Relaxed structures: P42/mnm MnO2(100) on P42/mnm GeO2(100)

1 cell of MnO2(100) on 1 of GeO2(100), with [001] along [001]; the film is strained by +0.4% and +0.4% in the plane and −1.0% along its normal. The learned potential PET-MAD placed the film on the substrate, for up to three pairs of terminations. DFT then relaxed up to 6 Å on each side of the interface, with the rest of the substrate held and the rest of the film rigid, and the same atoms of each slab alone.

The interface (8 Ge, 10 Mn and 36 O atoms), relaxed in r2SCAN+rVV10:
54
Lattice="2.8753 0 0 0 4.3996 0 0 0 53.76" pbc="T T F"
O 2.874 1.603 7.302
Ge 1.437 2.125 8.275
O 0 3.203 9.045
O 1.438 0.923 9.659
Ge 0 0.002 10.473
O 1.438 3.545 11.318
O 0 1.345 11.825
Ge 1.438 2.2 12.676
O 0 3.055 13.532
O 1.438 0.856 14.02
Ge 0 0 14.876
O 1.438 3.544 15.732
O 0 1.344 16.22
Ge 1.438 2.2 17.076
O 0 3.055 17.931
O 1.438 0.856 18.42
Ge 0 0 19.275
O 1.438 3.546 20.132
O 0 1.346 20.619
Ge 1.438 2.198 21.476
O 2.875 3.048 22.333
O 1.437 0.845 22.815
Ge 2.875 4.395 23.677
O 1.437 3.55 24.534
O 2.875 1.356 25.005
Mn 1.437 2.201 25.872
O 2.875 3.047 26.733
O 1.437 0.843 27.175
Mn 2.874 0.005 28.042
O 1.437 3.576 28.922
O 2.874 1.38 29.323
Mn 1.437 2.198 30.205
O 2.874 2.98 31.121
O 1.436 0.78 31.456
Mn 2.874 4.399 32.372
O 1.436 3.618 33.291
O 2.874 1.417 33.623
Mn 1.437 2.198 34.541
O 2.874 2.98 35.458
O 1.436 0.78 35.792
Mn 2.874 4.399 36.708
O 1.436 3.618 37.627
O 2.874 1.417 37.959
Mn 1.437 2.198 38.877
O 2.874 2.98 39.794
O 1.436 0.78 40.128
Mn 2.874 4.399 41.044
O 1.436 3.579 41.93
O 2.875 1.371 42.367
Mn 1.437 2.208 43.238
O 2.874 3.107 44.072
O 1.438 0.99 44.647
Mn 2.874 4.326 45.437
O 1.436 3.819 46.417

The strained slab of P42/mnm MnO2(100) alone (10 Mn and 20 O atoms), relaxed in r2SCAN+rVV10:
30
Lattice="2.8753 0 0 0 4.3996 0 0 0 35.84" pbc="T T F"
O 2.874 1.551 7.246
Mn 1.437 2.138 8.186
O 2.874 3.156 8.952
O 1.437 0.883 9.471
Mn 2.874 4.392 10.316
O 1.437 3.566 11.184
O 2.874 1.377 11.624
Mn 1.437 2.194 12.5
O 2.874 2.976 13.417
O 1.436 0.776 13.752
Mn 2.873 4.394 14.668
O 1.436 3.613 15.586
O 2.874 1.413 15.918
Mn 1.437 2.194 16.837
O 2.874 2.976 17.753
O 1.436 0.776 18.088
Mn 2.873 4.394 19.004
O 1.436 3.613 19.922
O 2.874 1.413 20.254
Mn 1.437 2.194 21.173
O 2.874 2.976 22.089
O 1.436 0.776 22.424
Mn 2.873 4.394 23.34
O 1.436 3.574 24.226
O 2.874 1.367 24.663
Mn 1.437 2.204 25.533
O 2.874 3.103 26.368
O 1.438 0.986 26.943
Mn 2.873 4.322 27.733
O 1.435 3.814 28.712
